Relaxed structures: P-1 HfZrO4(101) [baddeleyite (-101)] on R-3m CdCN2(01-12)

1 cell of HfZrO4(101) on 2 of CdCN2(01-12), with [010] along [01-1-1]; the film is strained by +4.9% and +1.5% in the plane and −3.1% along its normal. The learned potential PET-MAD placed the film on the substrate, for up to three pairs of terminations. DFT then relaxed up to 6 Å on each side of the interface, with the rest of the substrate held and the rest of the film rigid, and the same atoms of each slab alone.

The interface (14 C, 14 Cd, 10 Hf, 28 N, 40 O and 10 Zr atoms), relaxed in r2SCAN+rVV10:
116
Lattice="0 5.2726 0 -7.0657 0 0 0 0 51.2" pbc="T T F"
N -5.296 1.879 6.717
N -1.763 1.879 6.717
C -5.296 0.704 7.029
C -1.764 0.704 7.029
Cd -7.062 3.27 7.116
Cd -3.53 3.27 7.116
N -5.297 4.783 7.366
N -1.764 4.783 7.366
N -3.534 3.132 9.468
N -0.001 3.132 9.468
Cd -5.3 4.621 9.805
Cd -1.767 4.621 9.805
C -3.533 1.978 9.876
C 0 1.978 9.876
N -7.065 0.822 10.283
N -3.532 0.822 10.283
N -5.299 4.309 12.166
N -1.766 4.309 12.166
Cd -3.533 0.538 12.641
Cd 0 0.538 12.641
C -5.299 3.175 12.641
C -1.766 3.175 12.641
N -5.299 2.04 13.117
N -1.766 2.04 13.117
N -3.533 0.22 14.987
N 0 0.22 14.987
Cd -5.299 1.722 15.463
Cd -1.766 1.722 15.463
C -3.533 4.358 15.463
C 0 4.358 15.463
N -3.533 3.224 15.938
N 0 3.224 15.938
N -5.299 1.403 17.808
N -1.766 1.403 17.808
C -5.299 0.269 18.284
C -1.766 0.269 18.284
Cd -3.533 2.905 18.284
Cd 0 2.905 18.284
N -5.299 4.407 18.76
N -1.766 4.407 18.76
N -3.525 2.604 20.636
N -0.009 2.595 20.615
C -3.525 1.472 21.109
C -0.011 1.462 21.098
Cd -5.319 4.104 21.073
Cd -1.749 4.103 21.107
N -3.527 0.333 21.571
N -0.011 0.336 21.58
N -5.338 3.83 23.372
N -1.719 3.719 23.469
Cd -3.561 5.213 23.836
C -1.703 2.582 23.913
C -5.407 2.74 23.946
Cd -7.022 5.221 24.008
N -1.711 1.432 24.355
N -5.465 1.67 24.516
O -3.707 0.217 25.932
O -6.867 5.178 26.378
Hf -1.871 1.119 26.57
O -0.227 2.405 26.704
Hf -5.294 1.257 26.766
O -3.336 2.402 27.08
O -1.967 4.862 27.821
Zr -0.016 3.95 28.096
O -4.999 5.121 28.327
O -5.447 2.507 28.515
Zr -3.44 3.632 28.707
O -1.461 2.754 29.153
O -0.127 0.211 29.593
Hf -5.248 0.975 30.14
O -3.124 5.184 30.3
O -3.67 2.456 30.456
Hf -1.535 1.329 30.602
O -6.607 2.074 31.212
O -5.357 4.705 31.442
Zr -3.364 4.016 32.078
O -1.262 5.107 32.223
O -1.806 2.526 32.387
Zr -6.772 3.612 32.533
O -4.781 2.924 33.163
O -3.532 0.287 33.392
Hf -1.523 0.994 33.984
O -6.477 5.19 34.139
O -7.045 2.45 34.315
Hf -4.938 1.377 34.468
O -2.931 2.087 35.055
O -1.681 4.718 35.285
Zr -6.754 4.029 35.921
O -4.652 5.12 36.066
O -5.196 2.539 36.23
Zr -3.096 3.625 36.376
O -1.105 2.937 37.006
O -6.922 0.3 37.235
Hf -4.913 1.007 37.828
O -2.801 5.203 37.982
O -3.37 2.463 38.158
Hf -1.262 1.39 38.311
O -6.321 2.1 38.898
O -5.071 4.731 39.128
O -0.92 5.132 39.8
Zr -3.058 4.104 39.868
O -1.454 2.538 40.077
Zr -6.455 3.653 40.178
O -3.366 0.689 40.745
O -4.484 3.153 41.075
Hf -1.268 1.024 41.53
O -6.388 5.244 41.917
O -6.715 2.441 42.039
O -1.996 4.36 41.991
Hf -4.643 1.321 42.215
O -2.518 1.781 42.94
Zr -6.217 3.868 43.466
Zr -2.755 3.673 43.616
O -4.401 5.036 43.607
O -4.761 2.551 43.902
O -0.896 3.94 44.459

The strained slab of P-1 HfZrO4(101) [baddeleyite (-101)] alone (10 Hf, 40 O and 10 Zr atoms), relaxed in r2SCAN+rVV10:
60
Lattice="0 5.2726 0 -7.0657 0 0 0 0 32" pbc="T T F"
O -3.707 1.276 6.765
O -6.94 5.165 7.283
Hf -1.858 1.006 7.575
O -0.216 2.353 7.568
Hf -5.475 1.198 7.709
O -2.099 4.393 8.23
Zr -7.05 3.923 8.975
O -4.979 5.071 9.124
O -2.558 1.683 9.219
O -5.281 2.547 9.245
Zr -3.343 3.632 9.641
O -0.132 0.504 10.107
O -1.259 3.32 10.455
Hf -5.23 1.005 10.969
O -3.16 5.179 11.077
Hf -1.563 1.44 11.306
O -3.707 2.456 11.375
O -6.608 2.087 11.997
O -5.358 4.718 12.227
Zr -3.365 4.029 12.863
O -1.263 5.12 13.008
O -1.807 2.539 13.172
Zr -6.773 3.625 13.318
O -4.782 2.937 13.948
O -3.533 0.3 14.177
Hf -1.524 1.007 14.77
O -6.478 5.203 14.924
O -7.046 2.463 15.101
Hf -4.939 1.39 15.254
O -2.932 2.1 15.841
O -1.683 4.731 16.07
Zr -6.755 4.042 16.707
O -4.653 5.133 16.852
O -5.197 2.552 17.015
Zr -3.097 3.638 17.161
O -1.106 2.95 17.791
O -6.923 0.313 18.02
Hf -4.914 1.02 18.613
O -2.802 5.216 18.767
O -3.371 2.476 18.944
Hf -1.264 1.403 19.097
O -6.322 2.113 19.684
O -5.072 4.744 19.913
O -0.921 5.145 20.585
Zr -3.059 4.117 20.654
O -1.455 2.551 20.863
Zr -6.457 3.666 20.963
O -3.367 0.701 21.531
O -4.485 3.166 21.861
Hf -1.27 1.037 22.315
O -6.389 5.256 22.703
O -6.716 2.454 22.824
O -1.997 4.373 22.776
Hf -4.644 1.334 23.001
O -2.519 1.794 23.725
Zr -6.218 3.881 24.251
Zr -2.756 3.686 24.401
O -4.402 5.049 24.393
O -4.761 2.564 24.688
O -0.897 3.953 25.245

The interface (14 C, 14 Cd, 10 Hf, 28 N, 40 O and 10 Zr atoms), relaxed in r2SCAN+rVV10:
116
Lattice="0 5.2726 0 -7.0657 0 0 0 0 51.2" pbc="T T F"
N -5.296 1.879 6.811
N -1.763 1.879 6.811
C -5.296 0.704 7.123
C -1.764 0.704 7.123
Cd -7.062 3.27 7.21
Cd -3.53 3.27 7.21
N -5.297 4.783 7.46
N -1.764 4.783 7.46
N -3.534 3.132 9.562
N -0.001 3.132 9.562
Cd -5.3 4.621 9.899
Cd -1.767 4.621 9.899
C -3.533 1.978 9.97
C 0 1.978 9.97
N -7.065 0.822 10.377
N -3.532 0.822 10.377
N -5.299 4.309 12.259
N -1.766 4.309 12.259
Cd -3.533 0.538 12.735
Cd 0 0.538 12.735
C -5.299 3.175 12.735
C -1.766 3.175 12.735
N -5.299 2.04 13.211
N -1.766 2.04 13.211
N -3.533 0.22 15.081
N 0 0.22 15.081
Cd -5.299 1.722 15.556
Cd -1.766 1.722 15.556
C -3.533 4.358 15.556
C 0 4.358 15.556
N -3.533 3.224 16.032
N 0 3.224 16.032
N -5.299 1.403 17.902
N -1.766 1.403 17.902
C -5.299 0.269 18.378
C -1.766 0.269 18.378
Cd -3.533 2.905 18.378
Cd 0 2.905 18.378
N -5.299 4.407 18.854
N -1.766 4.407 18.854
N -3.535 2.608 20.715
N 0.001 2.616 20.729
C -7.059 1.48 21.197
C -3.543 1.471 21.187
Cd -5.288 4.108 21.197
Cd -1.781 4.123 21.177
N -7.055 0.342 21.66
N -3.549 0.342 21.661
N -1.798 3.86 23.497
N -5.266 3.768 23.552
C -5.241 2.634 24.013
C -1.843 2.728 23.975
Cd -0.003 5.253 23.958
Cd -3.527 5.242 24.087
N -5.238 1.497 24.476
N -1.87 1.609 24.456
O -0.097 0.319 26.072
O -3.37 0.05 26.478
O -3.642 2.592 26.572
Zr -5.343 1.312 26.771
Zr -1.712 1.358 26.754
O -6.955 2.619 26.974
O -5.476 4.915 27.917
Hf -3.532 4.003 28.054
O -1.466 5.141 28.343
O -1.939 2.558 28.553
Hf -6.998 3.7 28.664
O -5.034 2.546 28.841
O -3.644 0.16 29.638
Zr -1.707 0.987 30.157
O -6.68 5.19 30.313
O -0.075 2.517 30.406
Zr -5.072 1.324 30.562
O -3.098 2.074 31.224
O -1.849 4.711 31.453
Hf -6.906 4.004 32.045
O -4.794 5.08 32.2
O -5.362 2.548 32.376
Hf -3.255 3.62 32.529
O -1.248 2.911 33.116
O -7.064 0.28 33.346
Zr -5.071 0.968 33.982
O -2.968 5.151 34.127
O -3.512 2.459 34.291
Zr -1.413 1.373 34.437
O -6.487 2.061 35.067
O -5.239 4.698 35.296
Hf -3.23 3.991 35.889
O -1.118 5.067 36.043
O -1.686 2.535 36.22
Hf -6.645 3.607 36.373
O -4.637 2.898 36.959
O -3.388 0.267 37.189
Zr -1.395 0.956 37.825
O -6.358 5.138 37.971
O -6.902 2.446 38.134
Zr -4.803 1.36 38.28
O -2.812 2.048 38.91
O -1.563 4.685 39.139
Hf -6.608 4.047 39.844
O -4.463 5.055 39.77
O -5.005 2.504 40.061
Hf -2.941 3.605 40.177
O -6.919 0.65 40.693
O -0.974 3.102 41.029
Zr -4.832 0.964 41.508
O -5.614 4.283 41.926
O -2.887 5.154 41.899
O -3.194 2.404 42.022
Zr -1.132 1.257 42.17
O -6.072 1.721 42.927
Hf -2.697 3.808 43.442
Hf -6.321 3.609 43.576
O -0.895 4.961 43.588
O -1.235 2.497 43.866
O -4.468 3.899 44.383

The strained slab of P-1 HfZrO4(101) [baddeleyite (-101)] alone (10 Hf, 40 O and 10 Zr atoms), relaxed in r2SCAN+rVV10:
60
Lattice="0 5.2726 0 -7.0657 0 0 0 0 32" pbc="T T F"
O -0.203 1.281 6.76
O -3.413 5.174 7.332
Zr -5.418 1.026 7.608
O -3.771 2.383 7.627
Zr -1.951 1.218 7.749
O -5.647 4.405 8.294
Hf -3.53 3.942 9.012
O -6.173 1.711 9.235
O -1.45 5.069 9.182
O -1.778 2.594 9.303
Hf -6.898 3.649 9.694
O -3.683 0.504 10.144
O -4.802 3.311 10.477
Zr -1.713 1.011 11.042
O -6.709 5.166 11.139
Zr -5.11 1.452 11.358
O -0.181 2.488 11.424
O -3.097 2.087 12.085
O -1.848 4.724 12.314
Hf -6.905 4.017 12.906
O -4.793 5.093 13.061
O -5.362 2.561 13.237
Hf -3.254 3.634 13.39
O -1.247 2.924 13.977
O -7.063 0.293 14.207
Zr -5.07 0.982 14.843
O -2.968 5.164 14.988
O -3.512 2.472 15.152
Zr -1.412 1.386 15.298
O -6.487 2.074 15.928
O -5.238 4.711 16.157
Hf -3.229 4.004 16.749
O -1.117 5.08 16.904
O -1.686 2.548 17.08
Hf -6.644 3.621 17.233
O -4.637 2.911 17.82
O -3.388 0.28 18.05
Zr -1.394 0.969 18.686
O -6.358 5.151 18.831
O -6.902 2.459 18.995
Zr -4.802 1.373 19.141
O -2.811 2.061 19.771
O -1.562 4.698 20
O -4.462 5.068 20.631
Hf -6.607 4.061 20.705
O -5.004 2.518 20.922
Hf -2.94 3.618 21.038
O -6.918 0.663 21.554
O -0.973 3.115 21.889
Zr -4.831 0.977 22.369
O -5.613 4.296 22.787
O -2.886 5.168 22.76
O -3.194 2.418 22.882
Zr -1.131 1.27 23.031
O -6.071 1.734 23.788
Hf -2.697 3.821 24.302
Hf -6.321 3.622 24.437
O -0.895 4.974 24.449
O -1.234 2.51 24.727
O -4.468 3.912 25.244
